Relaxed crystal structures

Bi2Si3O9 (P63/m), relaxed in r2SCAN:
{"group": "P6_3/m", "cell": {"a": 6.844, "c": 9.51}, "sites": [["Bi", "4f", "1/3", "2/3", 0.0252], ["Si", "6h", 0.2793, 0.0653, 0.25], ["O", "6h", 0.0565, 0.8102, 0.25], ["O", "12i", 0.0787, 0.6632, 0.6086]]}

Bi2Ge3O9 (P63/m), relaxed in r2SCAN:
{"group": "P6_3/m", "cell": {"a": 7.001, "c": 9.904}, "sites": [["Bi", "4f", "1/3", "2/3", 0.0265], ["Ge", "6h", 0.2915, 0.0745, 0.25], ["O", "6h", 0.0662, 0.7999, 0.25], ["O", "12i", 0.0787, 0.6507, 0.603]]}

CaBi2Ta2O9 (Cmc21), relaxed in r2SCAN:
{"group": "Cmc2_1", "cell": {"a": 25.101, "b": 5.435, "c": 5.491}, "sites": [["Ca", "4a", 0, 0.2447, 0], ["Bi", "8b", 0.1989, 0.2213, 0.0418], ["Ta", "8b", 0.0815, 0.2525, 0.4659], ["O", "4a", 0, 0.3274, 0.4297], ["O", "8b", 0.0615, 0.0371, 0.7342], ["O", "8b", 0.0858, 0.4483, 0.1515], ["O", "8b", 0.1543, 0.1722, 0.4522], ["O", "8b", 0.251, 0.484, 0.2635]]}
